Relaxed surfaces of BiSbS3 (R3m)

Miller indices refer to the conventional cell with roughly a = 3.9 Å, c = 28.0 Å. A slab's termination, or an adsorbate's site, needn't be the most stable one. Unless it was free, the lattice is the bulk crystal's, which may come from another functional.

A (0001) slab (2 Bi, 6 S and 2 Sb atoms), relaxed in r2SCAN with the first 4 atoms held:
10
Lattice="3.9713 0 0 -1.9856 3.4392 0 0 0 30.6448" pbc="T T F"
Bi 0 0 12.302
S 1.986 1.146 13.768
S 0 2.293 16.877
Sb 0 0 18.256
S 0 0 7.232
Sb 1.986 1.146 8.613
S 0 2.293 10.407
S 1.986 1.146 20.049
Bi 0 2.293 21.945
S 0 0 23.409

A (11-20) slab (6 Bi, 18 S and 6 Sb atoms), relaxed in r2SCAN with the first 10 atoms held:
30
Lattice="6.8785 0 0 2.2928 9.6467 0 0 0 24.3882" pbc="T T F"
S 6.878 0.031 11.201
Bi 4.586 1.925 11.201
S 2.293 3.392 11.201
S 6.878 6.5 11.201
Sb 4.586 7.88 11.201
S 3.439 0.031 13.187
Bi 1.146 1.925 13.187
S 5.732 3.392 13.187
S 3.439 6.5 13.187
Sb 8.025 7.88 13.187
Bi 4.405 1.951 7.085
S 2.228 3.252 7.094
S 0.012 0.022 7.234
S 7.023 6.556 7.226
Sb 4.963 7.821 7.195
S 3.49 0.063 8.744
S 5.579 3.302 8.946
S 3.669 6.578 8.919
Sb 8.297 7.999 8.871
Bi 1.034 1.895 8.957
Bi 4.474 1.895 15.431
S 2.14 3.302 15.443
S 7.108 6.578 15.469
Sb 4.858 7.999 15.517
S 0.051 0.063 15.645
S 3.451 0.022 17.154
S 3.583 6.556 17.162
Sb 8.402 7.821 17.193
Bi 0.966 1.951 17.303
S 5.668 3.252 17.295

A (0 1 -1 11) slab (6 Bi, 18 S and 6 Sb atoms), relaxed in r2SCAN with the first 12 atoms held:
30
Lattice="3.9713 0 0 1.9856 15.8772 0 0 0 27.3149" pbc="T T F"
S 1.986 14.363 11.409
S 1.986 8.832 11.726
Sb 1.986 0.235 11.808
S 3.971 2.238 12.54
Bi 1.986 4.299 13.348
S 3.971 11.632 13.499
S 3.971 6.101 13.816
Sb 1.986 13.38 13.898
S 3.971 15.383 14.629
Bi 3.971 1.568 15.438
S 1.986 8.9 15.589
S 1.986 3.369 15.906
S 3.971 3.826 7.331
Sb 1.986 5.741 7.836
S 3.971 7.522 8.394
S 1.986 1.075 9.241
Bi 1.986 10.004 9.319
Sb 3.971 2.814 9.568
S 3.971 11.575 9.8
S 1.986 4.993 10.235
Bi 3.971 7.061 11.184
Sb 3.971 10.594 16.16
S 1.986 12.631 16.943
S 3.971 6.182 17.228
Bi 3.971 14.803 17.634
Sb 1.986 7.621 17.811
S 3.971 0.714 18.06
S 3.971 9.958 18.697
Bi 1.986 11.835 19.45
S 3.971 13.702 20.018

A (01-18) slab (6 Bi, 18 S and 6 Sb atoms), relaxed in r2SCAN with the first 10 atoms held:
30
Lattice="3.9713 0 0 0 13.3106 0 0 0 28.1043" pbc="T T F"
S 0 13.282 12.215
Sb 1.986 1.761 12.335
S 0 3.854 12.743
Bi 1.986 6.017 13.217
S 0 7.87 13.397
S 1.986 10.912 14.708
Sb 0 12.702 14.827
S 1.986 1.484 15.235
Bi 0 3.647 15.71
S 1.986 5.5 15.889
S 0 4.608 7.355
Sb 1.986 6.553 7.534
S 0 8.428 7.8
Bi 1.986 11.049 8.113
S 0 12.68 8.362
S 1.986 2.227 9.665
Sb 0 3.98 9.744
S 1.986 6.264 10.017
Bi 0 8.481 10.571
S 1.986 10.339 10.659
S 0 8.355 17.572
Sb 1.986 10.147 17.706
S 0 12.313 18.049
Bi 1.986 1.303 18.252
S 0 3.114 18.431
S 1.986 5.978 19.52
Sb 0 7.481 19.934
S 1.986 10.041 20.229
Bi 0 12.081 20.639
S 1.986 0.674 20.834
